Relaxed point defects in Si3As2Sb (C2/m)

Each is one defect in a periodic cell, named by the atoms that it adds and removes. Nearby atoms may have rearranged, and its site needn't be the most stable one. Unless it was free, the lattice is the bulk crystal's, which may come from another functional.

One Si vacancy (As16Sb8Si23, charge +2), relaxed in r2SCAN+rVV10:
47
Lattice="-8.2868 5.6639 0.177 -2.88 3.7759 9.5254 8.2868 9.4398 -0.177" pbc="T T T"
Sb 2.586 5.667 0.23
Sb 2.479 9.652 0.272
Sb -5.562 7.433 0.404
Si 0.944 3.643 0.764
Si 0.852 7.581 0.771
Sb 1.285 14.311 0.832
Si 0.685 11.458 0.883
Si 3.112 9.447 2.785
As -0.128 3.699 2.923
As -0.189 7.505 2.943
Si -5.088 11.307 2.934
Si 3.059 13.25 2.938
Si -5.057 7.506 2.961
As -0.202 15.046 2.957
As -0.306 11.297 3.058
As 4.533 11.354 3.106
As -3.662 5.584 3.318
As -3.64 9.417 3.324
As -3.703 13.236 3.344
Si 1.09 5.627 3.769
Si 1.016 9.415 3.814
Si -7.176 7.49 3.967
Si 0.926 13.189 3.953
Si 4.337 11.331 5.512
Si -3.864 5.601 5.711
Si -3.867 9.412 5.681
Si -3.942 13.192 5.707
As 0.841 5.616 6.135
As 0.791 9.423 6.177
As 0.781 13.229 6.29
As -2.557 3.712 6.426
As -7.402 7.504 6.364
As -2.57 7.522 6.442
As -2.649 11.327 6.514
As -2.704 15.102 6.538
Si 2.241 7.533 6.553
Si 2.225 11.32 6.556
Si -5.972 9.412 6.707
Si -5.952 5.615 6.786
Si 4.73 13.101 8.424
Si -3.55 7.533 8.632
Si -3.687 11.314 8.691
Si -3.768 15.127 8.7
Sb 2.889 11.368 9.066
Sb -5.304 9.343 9.227
Sb -5.128 5.604 9.288
Sb -5.395 13.161 9.266

One Si vacancy (As16Sb8Si23, charge -2), loosely relaxed in r2SCAN+rVV10:
47
Lattice="-8.2868 5.6639 0.177 -2.88 3.7759 9.5254 8.2868 9.4398 -0.177" pbc="T T T"
Sb 2.765 13.096 0.105
Sb -6.457 7.163 0.173
Sb 2.394 5.521 0.293
Sb 2.642 9.205 0.273
Si 1.113 11.219 0.716
Si 0.62 3.69 0.784
Si 0.794 7.493 0.866
Si -6.475 6.352 2.631
Si 3.166 12.95 2.65
As -0.198 14.625 2.731
Si 3.009 5.671 2.83
Si 3.273 9.285 2.785
As -0.089 11.102 2.845
As -0.205 3.83 3.044
As -0.269 7.641 3.034
As -4.212 5.657 3.213
As 4.691 11.17 3.151
As -3.638 13.04 3.397
As -4.411 9.215 3.557
Si 1.064 12.983 3.688
Si 0.915 5.775 3.827
Si 1.174 9.377 3.824
Si -6.626 8.222 3.957
Si 4.445 11.353 5.498
Si -4.071 5.701 5.607
Si -3.879 13.23 5.759
Si -4.087 9.54 5.873
As 0.871 13.161 6.07
As -2.592 3.908 6.235
As 0.766 5.83 6.211
As -7.396 7.682 6.156
As 0.959 9.564 6.196
As -2.554 15.126 6.469
As -2.885 7.613 6.611
Si 2.3 7.653 6.607
As -2.691 11.341 6.645
Si -6.114 5.687 6.678
Si 2.447 11.454 6.706
Si -6.16 9.585 6.918
Si -3.251 4.174 8.551
Si -3.459 15.171 8.695
Si -3.982 7.674 8.779
Si -3.756 11.43 8.816
Sb -5.489 5.624 9.183
Sb 3.577 11.635 9.267
Sb -5.32 13.445 9.301
Sb -5.539 9.64 9.411

One Si vacancy (As16Sb8Si23, charge -4), loosely relaxed in r2SCAN+rVV10:
47
Lattice="-8.2868 5.6639 0.177 -2.88 3.7759 9.5254 8.2868 9.4398 -0.177" pbc="T T T"
Sb 2.461 5.676 0.288
Sb 2.445 9.412 0.313
Sb 2.52 13.168 0.274
Sb -5.843 7.551 0.384
Si 0.841 3.761 0.827
Si 0.765 7.542 0.846
Si 0.807 11.323 0.84
Si -7.385 5.64 0.987
Si 3.144 9.422 2.836
Si 3.163 13.213 2.82
As -0.003 3.669 3.035
As -0.262 7.567 3.01
Si -5.165 11.304 2.989
As -0.224 11.292 3.004
As 0.02 15.165 3.003
As 4.584 11.287 3.204
As -4.127 5.836 3.385
As -4.16 9.249 3.402
As -3.725 13.205 3.411
Si -6.291 7.547 3.51
Si 1.003 5.64 3.746
Si 1.009 9.422 3.79
Si 1.038 13.233 3.753
Si 4.358 11.328 5.559
Si -3.959 5.636 5.702
Si -4.014 9.476 5.717
Si -3.967 13.231 5.769
As -7.238 7.556 5.959
As 0.791 5.682 6.12
As 0.847 13.25 6.134
As 0.81 9.471 6.161
As -2.649 3.769 6.535
As -2.751 7.582 6.528
Si 2.202 7.555 6.591
As -2.733 11.351 6.61
Si 2.248 11.356 6.565
As -2.698 15.108 6.585
Si -6.008 5.704 6.77
Si -6.073 9.443 6.771
Si 4.656 13.217 8.556
Si -3.701 7.607 8.752
Si -3.787 11.334 8.78
Si -3.732 15.106 8.764
Sb 2.915 11.369 9.075
Sb -5.309 5.665 9.291
Sb -5.457 9.437 9.313
Sb -5.448 13.244 9.309

One Si vacancy (As16Sb8Si23, charge +1, atomic moments summing to 0.4 μB), loosely relaxed in r2SCAN+rVV10:
47
Lattice="-8.2868 5.6639 0.177 -2.88 3.7759 9.5254 8.2868 9.4398 -0.177" pbc="T T T"
Sb 2.59 5.678 0.221
Sb 2.474 9.689 0.263
Sb -5.548 7.397 0.402
Si 0.968 3.647 0.745
Si 0.861 7.611 0.747
Sb 1.27 14.269 0.808
Si 0.663 11.502 0.876
Si 3.134 9.467 2.769
As -0.107 3.693 2.903
Si -5.034 7.491 2.949
As -0.172 7.513 2.923
Si -5.078 11.307 2.924
Si 3.113 13.238 2.88
As -0.159 15.016 2.966
As -0.269 11.323 3.078
As 4.582 11.329 3.152
As -3.636 9.414 3.328
As -3.707 13.239 3.35
As -3.633 5.588 3.359
Si 1.097 5.624 3.748
Si 1.034 9.421 3.793
Si -7.155 7.482 3.946
Si 1.025 13.185 3.957
Si 4.332 11.322 5.522
Si -3.879 5.61 5.718
Si -3.878 9.408 5.686
Si -3.959 13.204 5.713
As 0.828 5.611 6.109
As 0.783 9.427 6.151
As -7.407 7.502 6.337
As 0.794 13.227 6.286
As -2.605 3.716 6.466
As -2.592 7.522 6.462
Si 2.218 7.528 6.537
As -2.675 11.331 6.515
Si 2.222 11.315 6.558
As -2.74 15.094 6.585
Si -5.983 9.405 6.705
Si -5.96 5.618 6.795
Si 4.704 13.108 8.482
Si -3.554 7.522 8.657
Si -3.703 11.313 8.696
Si -3.815 15.112 8.743
Sb 2.847 11.379 9.062
Sb -5.31 9.341 9.229
Sb -5.438 13.15 9.245
Sb -5.163 5.625 9.294

One Si vacancy (As16Sb8Si23, charge -1, atomic moments summing to 0.5 μB), loosely relaxed in r2SCAN+rVV10:
47
Lattice="-8.2868 5.6639 0.177 -2.88 3.7759 9.5254 8.2868 9.4398 -0.177" pbc="T T T"
Sb -6.461 7.126 0.171
Sb 2.682 13.059 0.192
Sb 2.455 5.566 0.277
Sb 2.638 9.259 0.274
Si 0.694 3.725 0.759
Si 0.998 11.208 0.774
Si 0.803 7.511 0.859
Si -6.49 6.353 2.662
Si 3.16 12.937 2.736
As -0.194 14.593 2.709
Si 3.029 5.68 2.824
Si 3.273 9.3 2.793
As -0.14 11.09 2.909
As -0.198 3.839 2.996
As -0.264 7.639 3.025
As -4.213 5.657 3.192
As 4.721 11.168 3.155
As -3.63 13.056 3.396
As -4.415 9.211 3.54
Si 1.039 12.968 3.732
Si 0.93 5.776 3.812
Si 1.171 9.369 3.838
Si -6.634 8.243 3.959
Si 4.447 11.356 5.502
Si -4.07 5.735 5.581
Si -3.877 13.232 5.758
Si -4.076 9.548 5.853
As 0.868 13.176 6.106
As -2.621 3.938 6.243
As 0.774 5.823 6.201
As -7.408 7.695 6.163
As 0.946 9.557 6.205
As -2.837 7.628 6.543
As -2.56 15.128 6.492
Si 2.299 7.65 6.604
As -2.681 11.346 6.635
Si -6.104 5.705 6.661
Si 2.433 11.445 6.686
Si -6.143 9.582 6.914
Si -3.274 4.123 8.566
Si -3.89 7.686 8.725
Si -3.519 15.141 8.695
Si -3.747 11.423 8.806
Sb -5.388 5.648 9.147
Sb 3.498 11.598 9.235
Sb -5.352 13.401 9.306
Sb -5.493 9.604 9.405

One Si vacancy (As16Sb8Si23, charge -3, atomic moments summing to 0.4 μB), loosely relaxed in r2SCAN+rVV10:
47
Lattice="-8.2868 5.6639 0.177 -2.88 3.7759 9.5254 8.2868 9.4398 -0.177" pbc="T T T"
Sb 2.461 5.681 0.298
Sb 2.44 9.415 0.306
Sb 2.513 13.162 0.26
Sb -5.802 7.551 0.588
Si 0.825 3.775 0.825
Si 0.76 7.542 0.844
Si 0.797 11.322 0.827
Si -7.41 5.627 0.97
Si 3.135 9.422 2.822
Si 3.145 13.209 2.81
As 0.015 3.646 3.036
As -0.278 7.565 3.011
Si -5.185 11.313 3.006
As -0.248 11.298 2.994
As 0.047 15.199 3
As 4.582 11.295 3.194
As -4.135 5.85 3.39
As -4.159 9.246 3.414
As -3.726 13.197 3.403
Si -6.232 7.539 3.481
Si 0.981 5.651 3.775
Si 1.006 9.429 3.795
Si 1.021 13.221 3.754
Si 4.352 11.334 5.549
Si -3.954 5.633 5.707
Si -3.993 9.477 5.728
Si -3.967 13.224 5.762
As -7.191 7.553 5.884
As 0.84 13.25 6.136
As 0.793 5.675 6.16
As 0.804 9.47 6.164
As -2.651 3.768 6.522
As -2.739 7.574 6.53
Si 2.205 7.559 6.593
As -2.718 11.352 6.599
Si 2.243 11.356 6.562
As -2.705 15.111 6.572
Si -6.011 5.701 6.765
Si -6.059 9.431 6.774
Si 4.636 13.226 8.538
Si -3.704 7.59 8.741
Si -3.739 15.11 8.749
Si -3.782 11.336 8.77
Sb 2.916 11.375 9.072
Sb -5.335 5.666 9.284
Sb -5.436 9.427 9.309
Sb -5.44 13.245 9.303

One Sb vacancy (As16Sb7Si24, charge +1), loosely relaxed in r2SCAN+rVV10:
47
Lattice="-8.2868 5.6639 0.177 -2.88 3.7759 9.5254 8.2868 9.4398 -0.177" pbc="T T T"
Sb 2.582 9.427 0.221
Sb 2.515 5.291 0.277
Sb -5.838 4.121 0.454
Si 0.891 11.415 0.731
Si 0.932 7.405 0.754
Si 0.955 3.141 0.982
Si -7.525 6.123 1.082
Si 3.18 9.443 2.741
Si 3.098 13.283 2.773
As -0.157 7.519 2.918
As -0.183 11.323 2.897
As -0.298 3.759 2.977
Si -5.367 7.611 3.044
Si -5.148 11.261 2.964
As -0.332 15.13 3.017
As 4.557 11.388 3.143
As -3.814 5.761 3.309
As -3.759 9.353 3.342
As -3.709 13.175 3.29
Si 1.036 5.627 3.816
Si 1.075 9.441 3.756
Si 0.997 13.243 3.784
Si -7.454 7.575 4.136
Si 4.346 11.359 5.512
Si -3.975 5.719 5.713
Si -3.925 9.387 5.739
Si -3.908 13.204 5.654
As 0.837 9.451 6.133
As 0.841 5.67 6.216
As 0.784 13.233 6.156
As -2.628 11.314 6.438
As -2.704 3.829 6.525
As -2.616 7.527 6.525
As -7.545 7.599 6.477
Si 2.291 7.566 6.534
As -2.665 15.125 6.457
Si 2.254 11.359 6.552
Si -6.088 5.695 6.744
Si -6.006 9.433 6.817
Si 4.56 13.315 8.546
Si -3.588 11.332 8.647
Si -3.659 15.124 8.658
Si -3.561 7.456 8.762
Sb 2.959 11.331 9.083
Sb -5.447 5.72 9.247
Sb -5.297 13.188 9.224
Sb -5.183 9.425 9.31

One Sb vacancy (As16Sb7Si24, charge -1), relaxed in r2SCAN+rVV10:
47
Lattice="-8.2868 5.6639 0.177 -2.88 3.7759 9.5254 8.2868 9.4398 -0.177" pbc="T T T"
Sb 2.576 9.424 0.208
Sb 2.496 5.195 0.273
Sb -5.84 4.236 0.438
Si 0.96 7.375 0.738
Si 0.926 11.477 0.686
Si 0.788 3.138 0.889
Si -7.594 6.245 1.052
Si 3.195 9.441 2.728
Si -5.147 7.546 2.775
Si 3.157 13.321 2.751
As -0.117 7.489 2.9
Si -5.094 11.202 2.944
As -0.14 11.346 2.855
As -0.191 3.672 3.04
As -0.22 15.22 3.062
As 4.558 11.386 3.159
As -3.708 13.163 3.293
As -3.681 5.69 3.435
As -3.665 9.358 3.422
Si 1.084 9.434 3.719
Si 1.04 13.273 3.735
Si 1.084 5.592 3.783
Si -7.099 7.565 4.084
Si 4.308 11.374 5.531
Si -3.938 9.407 5.749
Si -3.925 13.198 5.661
Si -3.989 5.678 5.763
As 0.813 9.434 6.092
As 0.764 13.236 6.1
As 0.83 5.668 6.171
As -7.498 7.607 6.41
As -2.7 15.135 6.446
Si 2.275 7.553 6.535
As -2.658 11.321 6.485
Si 2.206 11.349 6.537
As -2.731 7.53 6.639
As -2.785 3.8 6.657
Si -6.113 5.692 6.754
Si -6.015 9.449 6.822
Si -3.596 11.321 8.692
Si 4.442 13.293 8.663
Si -3.667 15.143 8.656
Si -3.755 7.493 8.841
Sb 2.862 11.288 9.07
Sb -5.286 13.202 9.235
Sb -5.599 5.713 9.268
Sb -5.305 9.505 9.331

One Sb vacancy (As16Sb7Si24, charge -3), relaxed in r2SCAN+rVV10:
47
Lattice="-8.2868 5.6639 0.177 -2.88 3.7759 9.5254 8.2868 9.4398 -0.177" pbc="T T T"
Sb 2.524 9.256 0.22
Sb 2.516 13.336 0.152
Sb 2.361 5.145 0.347
Si 0.98 11.322 0.706
Si 0.878 7.31 0.795
Si -7.173 6.495 0.897
Si 0.571 3.253 1.01
Si 3.195 13.249 2.649
Si -5.202 7.59 2.709
Si 3.202 9.414 2.731
As -0.055 15.297 2.797
As -0.118 11.361 2.858
As -0.166 7.573 2.964
Si -5.183 11.21 3.006
As 4.612 11.333 3.136
As -0.316 3.825 3.171
As -3.736 13.13 3.336
As -3.763 5.721 3.394
As -3.717 9.393 3.448
Si 1.095 13.308 3.621
Si 1.095 9.467 3.722
Si 0.996 5.674 3.867
Si -7.143 7.675 4.009
Si 4.37 11.364 5.505
Si -3.982 5.653 5.742
Si -3.94 13.188 5.706
Si -3.977 9.414 5.781
As 0.813 13.233 6.004
As 0.855 9.47 6.104
As 0.799 5.706 6.245
As -7.477 7.563 6.364
Si 2.273 11.375 6.526
As -2.684 15.106 6.467
As -2.686 3.791 6.56
Si 2.266 7.57 6.586
As -2.707 11.311 6.579
As -2.799 7.541 6.695
Si -6.082 5.659 6.761
Si -6.078 9.449 6.809
Si 4.749 13.281 8.67
Si -3.636 15.118 8.691
Si -3.703 11.298 8.77
Si -3.894 7.515 8.885
Sb 2.987 11.365 9.032
Sb -5.515 5.563 9.263
Sb -5.481 9.501 9.327
Sb -5.325 13.249 9.279

One Sb vacancy (As16Sb7Si24, charge -2, atomic moments summing to 0.4 μB), relaxed in r2SCAN+rVV10:
47
Lattice="-8.2868 5.6639 0.177 -2.88 3.7759 9.5254 8.2868 9.4398 -0.177" pbc="T T T"
Sb 2.553 9.273 0.218
Sb 2.37 5.173 0.326
Sb -5.751 3.976 0.363
Si 1 11.35 0.685
Si 0.876 7.336 0.784
Si 0.572 3.274 0.957
Si -7.258 6.476 0.998
Si 3.204 9.398 2.733
Si 3.202 13.248 2.681
Si -5.228 7.517 2.762
As -0.107 11.344 2.838
As -0.123 15.235 2.874
As -0.163 7.553 2.958
Si -5.18 11.193 2.986
As -0.302 3.766 3.145
As 4.604 11.325 3.138
As -3.732 13.11 3.319
As -3.736 5.702 3.409
As -3.741 9.351 3.422
Si 1.101 9.458 3.739
Si 1.095 13.276 3.656
Si 1.002 5.648 3.845
Si -7.181 7.609 4.053
Si 4.382 11.361 5.508
Si -3.937 13.184 5.685
Si -3.981 5.663 5.754
Si -3.994 9.411 5.762
As 0.806 13.221 6.035
As 0.861 9.484 6.123
As 0.788 5.712 6.225
As -7.503 7.571 6.396
As -2.661 15.098 6.434
As -2.705 11.304 6.543
Si 2.295 11.382 6.544
As -2.676 3.805 6.556
Si 2.27 7.576 6.567
As -2.8 7.554 6.691
Si -6.095 5.663 6.752
Si -6.087 9.462 6.806
Si 4.724 13.347 8.648
Si -3.686 11.322 8.74
Si -3.6 15.126 8.658
Si -3.91 7.548 8.864
Sb 3.063 11.376 9.062
Sb -5.547 5.602 9.259
Sb -5.467 9.545 9.319
Sb -5.306 13.272 9.258

One As vacancy (As15Sb8Si24, charge +1), relaxed in r2SCAN+rVV10:
47
Lattice="-8.2868 5.6639 0.177 -2.88 3.7759 9.5254 8.2868 9.4398 -0.177" pbc="T T T"
Sb 2.565 5.582 0.186
Sb 2.518 9.559 0.214
Sb 2.417 13.412 0.329
Sb -5.818 7.266 0.496
Si 0.864 7.542 0.714
Si 0.836 3.664 0.753
Si 0.711 11.411 0.774
Si -7.734 5.638 2.015
Si 3.194 9.489 2.759
Si 3.276 13.166 2.78
As -0.167 3.745 2.914
As -0.142 7.54 2.895
Si -5.052 11.299 2.89
Si -4.966 7.506 2.963
As -0.247 11.34 2.951
As -3.569 9.426 3.31
As 4.701 11.316 3.275
As -3.677 13.239 3.318
As -3.577 5.578 3.448
Si 1.081 13.25 3.578
Si 1.121 5.652 3.726
Si -7.165 7.495 3.748
Si 1.077 9.464 3.75
Si -3.9 9.427 5.66
Si 4.376 11.392 5.67
Si -3.956 13.224 5.678
Si -3.867 5.608 5.848
As 0.754 13.313 5.979
As 0.802 5.654 6.071
As 0.803 9.478 6.104
As -7.48 7.496 6.168
As -2.638 7.558 6.524
Si 2.222 7.557 6.504
As -2.674 11.346 6.466
Si 2.191 11.423 6.508
Si -6.043 9.411 6.614
As -2.738 15.108 6.588
Si -6.035 5.658 6.724
As -2.671 3.775 6.92
Si -3.687 11.343 8.642
Si -3.695 7.547 8.68
Si -3.847 15.147 8.718
Sb 2.704 11.35 9.093
Si 4.494 13.235 9.074
Sb -5.376 9.444 9.155
Sb -5.446 13.165 9.21
Sb -5.486 5.774 9.292

One As vacancy (As15Sb8Si24, charge -1), relaxed in r2SCAN+rVV10:
47
Lattice="-8.2868 5.6639 0.177 -2.88 3.7759 9.5254 8.2868 9.4398 -0.177" pbc="T T T"
Sb 2.524 5.662 0.272
Sb 2.505 9.419 0.298
Sb 2.629 13.243 0.527
Si 0.937 3.682 0.726
Sb -5.587 7.451 0.702
Si 0.828 7.534 0.826
Si -7.414 5.659 0.947
Si 0.889 11.347 0.863
Si 3.131 9.422 2.813
As -0.24 3.8 2.872
As -0.227 7.533 2.999
Si -5.162 11.31 2.978
As -0.24 11.291 2.994
As -0.226 15.1 2.96
Si 3.22 13.314 3.131
As 4.567 11.29 3.202
Si -5.084 7.449 3.314
As -3.733 9.447 3.41
As -3.729 13.193 3.395
Si 1.017 5.647 3.816
Si 1.023 9.423 3.834
Si 0.99 13.186 3.845
Si -7.328 7.608 4
Si -4.318 5.671 4.972
Si 4.372 11.317 5.545
Si -3.929 9.457 5.752
Si -3.928 13.218 5.762
As 0.799 5.671 6.208
As 0.808 9.449 6.198
As 0.743 13.214 6.208
As -2.792 3.909 6.266
As -2.774 7.448 6.268
As -7.581 7.607 6.382
Si -6.092 5.691 6.571
Si 2.25 7.564 6.599
As -2.675 11.339 6.588
Si 2.25 11.346 6.564
As -2.658 15.108 6.563
Si -6.047 9.432 6.779
Si 4.693 13.268 8.365
Si -3.575 7.497 8.534
Si -3.71 11.341 8.758
Si -3.642 15.143 8.758
Sb -5.308 5.671 9.067
Sb 3.011 11.416 9.058
Sb -5.258 9.355 9.279
Sb -5.352 13.261 9.294

One As vacancy (As15Sb8Si24, charge -3), loosely relaxed in r2SCAN+rVV10:
47
Lattice="-8.2868 5.6639 0.177 -2.88 3.7759 9.5254 8.2868 9.4398 -0.177" pbc="T T T"
Sb 2.453 5.672 0.322
Sb 2.443 9.415 0.319
Sb 2.579 13.188 0.442
Sb -5.679 7.522 0.644
Si 0.83 3.729 0.798
Si 0.754 7.543 0.862
Si 0.81 11.337 0.855
Si -7.397 5.639 0.989
Si 3.092 9.434 2.837
As -0.287 3.783 2.938
As -0.279 7.541 3.042
Si -5.21 11.307 3.024
As -0.28 11.292 3.002
Si 3.211 13.318 2.993
As -0.19 15.094 2.98
Si -5.085 7.427 3.203
As 4.536 11.288 3.217
As -3.794 13.197 3.441
As -3.777 9.451 3.452
Si 0.957 5.641 3.838
Si 1.038 13.166 3.803
Si 0.983 9.437 3.851
Si -7.264 7.599 3.992
Si -3.987 5.64 4.577
Si 4.434 11.322 5.583
Si -3.902 9.465 5.809
Si -3.998 13.232 5.811
As 0.752 5.649 6.219
As 0.789 9.498 6.217
As 0.932 13.285 6.156
Si -5.702 5.657 6.343
As -2.709 3.799 6.367
As -7.385 7.486 6.354
As -2.694 7.606 6.425
Si 2.17 7.566 6.615
As -2.738 11.399 6.63
Si 2.305 11.363 6.558
As -2.696 15.064 6.597
Si -6.041 9.425 6.772
Si 4.763 13.184 8.402
Si -3.595 7.591 8.596
Si -3.787 11.346 8.79
Si -3.722 15.119 8.768
Sb -5.235 5.639 8.93
Sb 2.974 11.42 9.081
Sb -5.359 9.37 9.308
Sb -5.437 13.258 9.311

One As vacancy (As15Sb8Si24, charge -2, atomic moments summing to 0.4 μB), loosely relaxed in r2SCAN+rVV10:
47
Lattice="-8.2868 5.6639 0.177 -2.88 3.7759 9.5254 8.2868 9.4398 -0.177" pbc="T T T"
Sb 2.493 5.68 0.298
Sb 2.459 9.408 0.31
Sb 2.61 13.206 0.491
Sb -5.611 7.49 0.679
Si 0.9 3.708 0.754
Si 0.775 7.535 0.853
Si 0.844 11.34 0.859
Si -7.388 5.65 0.951
Si 3.101 9.423 2.825
As -0.254 3.787 2.894
As -0.259 7.532 3.033
Si -5.187 11.312 3.003
As -0.27 11.29 2.995
As -0.199 15.098 2.951
Si 3.217 13.304 3.066
As 4.549 11.276 3.201
Si -5.066 7.438 3.267
As -3.752 9.457 3.438
As -3.767 13.197 3.424
Si 0.988 5.64 3.831
Si 0.994 9.43 3.847
Si 1.011 13.172 3.816
Si -7.286 7.601 3.985
Si -4.158 5.64 4.803
Si 4.4 11.316 5.553
Si -3.91 9.467 5.789
Si -3.971 13.231 5.793
As 0.773 5.658 6.218
As 0.796 9.48 6.212
As 0.824 13.248 6.178
As -2.736 3.846 6.285
As -2.723 7.538 6.34
As -7.49 7.552 6.359
Si -5.921 5.676 6.461
Si 2.202 7.569 6.614
As -2.717 11.381 6.629
Si 2.277 11.362 6.559
As -2.682 15.089 6.582
Si -6.041 9.429 6.781
Si 4.749 13.228 8.359
Si -3.569 7.546 8.557
Si -3.77 11.345 8.788
Si -3.687 15.132 8.763
Sb -5.257 5.652 8.995
Sb 3.005 11.431 9.065
Sb -5.31 9.347 9.301
Sb -5.409 13.269 9.313

One interstitial Si atom (As16Sb8Si25, charge +2), loosely relaxed in r2SCAN+rVV10:
49
Lattice="-8.2868 5.6639 0.177 -2.88 3.7759 9.5254 8.2868 9.4398 -0.177" pbc="T T T"
Sb 2.498 9.341 0.25
Sb 2.506 13.238 0.279
Sb 2.341 5.556 0.413
Si 0.763 7.532 0.848
Si 0.885 11.284 0.791
Si -6.32 7.532 0.864
Si 0.566 3.702 1.038
Si -7.565 5.596 1.018
Si 3.193 9.356 2.764
Si 3.13 13.158 2.803
Si -5.224 7.511 2.974
As -0.261 7.523 3.03
Si -5.131 11.241 3.046
As -0.192 11.254 2.951
As -0.276 15.03 3.049
As -0.382 3.73 3.224
As 4.591 11.271 3.185
As -3.647 13.108 3.303
As -3.763 5.633 3.419
As -3.708 9.324 3.376
Si 0.978 5.615 3.758
Si 1.081 9.388 3.769
Si 1.02 13.154 3.813
Si -7.309 7.494 4.059
Si 4.369 11.247 5.544
Si -3.745 13.156 5.668
Si -4.049 5.508 5.776
Si -3.862 9.38 5.758
As 0.893 9.363 6.125
As 0.759 13.114 6.169
As -7.146 11.264 6.281
As -7.526 7.493 6.42
As -2.584 15.077 6.529
As -2.733 3.712 6.614
As -2.597 11.235 6.581
Si 2.262 11.275 6.567
Si -5.821 13.232 6.688
Si -6.147 5.571 6.826
As -2.902 7.38 6.798
Si -5.975 9.262 6.825
Sb -0.309 6.93 7.973
Si 4.466 13.151 8.601
Si -3.714 11.235 8.721
Si -3.642 15.082 8.703
Si -3.979 7.48 8.964
Sb 2.864 11.206 9.085
Sb -5.311 13.182 9.234
Sb 2.708 14.966 9.182
Sb -5.516 9.492 9.345

One interstitial Si atom (As16Sb8Si25, charge +4), loosely relaxed in r2SCAN+rVV10:
49
Lattice="-8.2868 5.6639 0.177 -2.88 3.7759 9.5254 8.2868 9.4398 -0.177" pbc="T T T"
Sb 2.318 13.154 0.221
Sb 2.509 5.8 0.268
Sb 2.57 9.431 0.305
Sb -5.676 7.57 0.419
Si 0.926 3.788 0.801
Si 0.581 7.392 0.901
Si 0.694 11.209 0.868
Si 4.283 11.403 0.905
Si -7.435 5.76 1.069
As -0.208 3.733 2.918
Si 3.002 9.254 2.882
Si 2.977 13.213 2.858
Si -5.096 7.523 2.961
Si -5.147 11.307 2.973
As -0.352 11.274 3.022
As -0.251 15.139 2.993
As -0.364 7.463 3.076
As -3.702 5.563 3.273
As -3.674 9.437 3.311
As 4.308 11.239 3.298
As -3.697 13.177 3.389
Si 1.018 5.626 3.813
Si 0.888 9.402 3.868
Si 0.871 13.19 3.851
Si -7.217 7.568 3.979
Si -3.87 5.65 5.645
Si -3.882 9.466 5.67
Si 4.433 11.321 5.726
Si -3.942 13.207 5.745
As 0.807 5.643 6.169
As 0.76 9.459 6.222
As 0.785 13.254 6.222
As -7.454 7.599 6.345
As -2.554 7.582 6.354
As -2.546 3.792 6.508
Si 2.204 7.562 6.542
Si -6.024 5.702 6.581
Si 2.221 11.349 6.555
As -2.643 11.366 6.563
As -2.625 15.062 6.595
Si -5.978 9.471 6.722
Si 4.739 13.103 8.505
Si -3.428 7.773 8.577
Si -3.75 11.467 8.686
Si -3.759 15.078 8.725
Sb -4.967 5.772 8.938
Sb 2.914 11.37 9.099
Sb -5.533 13.24 9.248
Sb -5.307 9.424 9.256

One interstitial Si atom (As16Sb8Si25, charge -2), loosely relaxed in r2SCAN+rVV10:
49
Lattice="-8.2868 5.6639 0.177 -2.88 3.7759 9.5254 8.2868 9.4398 -0.177" pbc="T T T"
Sb 2.527 5.747 0.245
Sb 2.603 13.12 0.236
Sb -5.645 7.653 0.275
Sb 2.514 9.416 0.278
Si 0.877 3.827 0.718
Si -7.253 5.693 0.749
Si 0.795 7.573 0.816
Si 0.855 11.302 0.816
Si -8.774 6.568 2.26
Si 3.173 5.729 2.768
Si -5.156 7.653 2.831
Si 3.183 9.442 2.784
Si 2.982 13.303 2.798
As -0.191 4.031 2.858
As -0.2 7.639 3.011
As -0.202 11.282 2.969
As 4.483 11.394 3.187
As -3.795 5.715 3.253
As -3.683 9.495 3.344
As -3.621 13.239 3.385
Si -7.33 7.708 3.688
Si 1.073 5.792 3.766
Si 1.087 9.481 3.808
Si 0.86 13.205 3.914
As -0.794 14.806 4.1
Si 4.378 11.311 5.531
Si -4.031 5.693 5.599
Si -3.972 9.464 5.7
Si -3.9 13.226 5.75
As 0.829 5.7 6.114
As -7.559 7.48 6.062
As 0.87 9.46 6.179
As -2.663 3.824 6.284
As 0.882 13.119 6.26
As -2.728 7.55 6.451
Si 2.268 7.558 6.57
As -2.688 11.326 6.583
As -2.66 15.098 6.613
Si -6.092 5.683 6.684
Si -6.103 9.401 6.656
Si 2.339 11.303 6.653
Si 4.786 13.247 8.333
Si -3.684 7.568 8.662
Si -3.758 11.336 8.747
Si -3.708 15.089 8.775
Sb 3.086 11.434 9.126
Sb -5.243 5.609 9.246
Sb -5.425 9.411 9.176
Sb -5.432 13.239 9.281

One interstitial Si atom (As16Sb8Si25, charge -4), loosely relaxed in r2SCAN+rVV10:
49
Lattice="-8.2868 5.6639 0.177 -2.88 3.7759 9.5254 8.2868 9.4398 -0.177" pbc="T T T"
Sb 2.495 5.584 0.324
Sb 2.504 9.37 0.343
Sb 2.511 13.131 0.316
Sb -5.623 7.461 0.428
Si 0.812 3.629 0.86
Si 0.818 11.262 0.873
Si 0.809 7.488 0.961
Si -7.385 5.643 1.084
Si -0.722 2.475 2.337
As -0.748 4.988 2.427
Si 3.168 13.104 2.833
Si 3.164 9.436 2.864
Si -5.152 7.597 2.993
Si -5.176 11.231 3.024
As -0.22 11.299 3.043
As -0.056 15.023 3.047
As -0.139 7.648 3.083
As 4.677 11.263 3.274
As -3.783 5.607 3.394
As -3.597 9.425 3.354
As -3.765 13.159 3.448
Si 1.045 9.48 3.827
Si 1.053 13.116 3.806
Si 1.094 4.977 3.884
Si -7.224 8.128 4.004
Si 4.341 11.294 5.629
Si -4.007 5.621 5.726
Si -3.993 9.413 5.685
Si -3.991 13.166 5.799
As 0.758 5.61 6.151
As 0.817 9.448 6.193
As 0.82 13.168 6.167
As -7.522 7.524 6.291
As -2.716 7.513 6.433
As -2.711 3.762 6.587
Si 2.17 7.503 6.59
As -2.746 11.282 6.601
As -2.733 15.053 6.641
Si -6.1 5.662 6.742
Si 2.24 11.312 6.661
Si -6.097 9.408 6.761
Si 4.64 13.212 8.647
Si -3.591 7.525 8.655
Si -3.709 11.304 8.826
Si -3.752 15.053 8.83
Sb 2.919 11.345 9.172
Sb -5.308 5.692 9.286
Sb -5.326 9.355 9.282
Sb -5.465 13.171 9.294
